Relaxed surfaces of CaC2 (P-1)

Miller indices refer to the conventional cell with roughly a = 3.8 Å, b = 3.8 Å, c = 12.3 Å, alpha = 95.4°, beta = 93.5°, gamma = 90.0°. A slab's termination, or an adsorbate's site, needn't be the most stable one. Unless it was free, the lattice is the bulk crystal's, which may come from another functional.

A (1-11) slab (32 C and 16 Ca atoms), relaxed in r2SCAN:
48
Lattice="5.317 0 0 1.3838 12.5421 0 0 0 24.3763" pbc="T T F"
C 5.988 8.284 7.545
Ca 3.335 8.463 7.643
C 6.019 7.004 7.754
Ca 6.033 10.623 8.13
C 3.31 10.969 8.109
C 0.758 5.795 8.265
C 4.04 12.073 8.272
C 3.378 0.63 8.484
Ca 0.637 0.877 8.646
C 0.712 4.518 8.566
Ca 3.34 3.178 8.858
C 0.683 3.283 8.951
C 3.362 7.766 10.078
Ca 6.024 7.668 10.22
C 3.364 6.509 10.372
Ca 3.414 10.146 10.662
C 6.026 10.426 10.693
C 3.375 5.285 10.838
C 1.378 11.56 10.9
C 0.655 0.161 11.105
Ca 3.266 0.397 11.162
C 3.337 4.06 11.291
Ca 0.657 2.847 11.487
C 3.314 2.803 11.6
C 6.024 7.231 12.777
Ca 3.364 7.187 12.889
C 0.684 5.975 13.085
Ca 6.072 9.638 13.214
C 3.366 9.873 13.271
C 0.645 4.75 13.539
C 4.027 11.016 13.477
C 4.695 12.151 13.683
Ca 1.99 12.43 13.714
C 0.657 3.526 14.004
Ca 3.314 2.366 14.157
C 0.658 2.269 14.298
C 3.338 6.751 15.425
Ca 5.998 6.856 15.519
Ca 3.383 9.157 15.73
C 3.309 5.516 15.81
C 5.959 9.404 15.892
C 3.262 4.239 16.111
C 1.364 10.504 16.104
Ca 4.688 11.954 16.246
C 2.094 11.608 16.268
C 3.319 3.031 16.622
Ca 0.686 1.572 16.733
C 3.349 1.751 16.831

A (11-1) slab (32 C and 16 Ca atoms), relaxed in r2SCAN:
48
Lattice="5.3442 0 0 2.3563 12.3962 0 0 0 24.0054" pbc="T T F"
C 5.043 11.346 7.608
Ca 2.38 11.092 7.66
C 1.228 6.408 7.818
C 2.68 0.247 7.93
C 1.882 7.548 7.886
C 2.411 8.723 7.912
Ca 4.983 8.861 7.869
C 5.84 5.348 8.088
Ca 2.736 4.093 8.297
C 5.291 4.204 8.327
C 2.673 1.476 8.484
Ca 5.335 1.809 8.58
C 2.364 11.764 10.125
Ca 5.044 11.523 10.188
Ca 2.272 9.06 10.492
C 5.07 9.057 10.469
C 4.551 7.881 10.588
C 5.354 0.579 10.681
C 3.862 6.775 10.725
C 3.169 5.668 10.774
C 2.649 4.487 10.873
Ca 5.442 4.479 10.912
Ca 2.674 2.05 11.124
C 5.357 1.808 11.204
C 5.038 12.068 12.801
Ca 2.376 11.826 12.881
C 2.401 9.389 13.132
Ca 4.953 9.397 13.093
C 1.881 8.207 13.232
C 2.684 0.901 13.325
C 6.532 7.101 13.28
C 5.843 5.995 13.418
Ca 2.777 4.816 13.514
C 5.324 4.819 13.536
Ca 5.35 2.353 13.817
C 2.686 2.112 13.88
Ca 5.059 12.067 15.425
C 0.021 0.004 15.522
C 5.103 9.672 15.678
Ca 2.314 9.783 15.709
C 4.554 8.528 15.918
C 5.358 1.233 16.075
Ca 5.411 5.015 16.136
C 2.639 5.152 16.093
C 3.168 6.328 16.119
C 3.822 7.468 16.187
Ca 2.67 2.784 16.346
C 5.351 2.53 16.398

A (001) slab (8 C and 4 Ca atoms), relaxed in r2SCAN with the first 3 atoms held:
12
Lattice="3.7662 0 0 -0.0193 3.7723 0 0 0 24.9267" pbc="T T F"
Ca 3.464 3.182 12.745
C 1.676 1.212 12.779
C 1.321 1.585 13.964
Ca 0.721 0.264 7.479
C 2.527 2.087 7.821
C 3.045 2.623 8.93
C 3.535 3.133 10.059
Ca 1.601 1.191 10.316
C 0.753 2.078 15.069
C 1.212 2.686 16.19
Ca 3.237 1.062 17.109
C 1.428 3.106 17.377
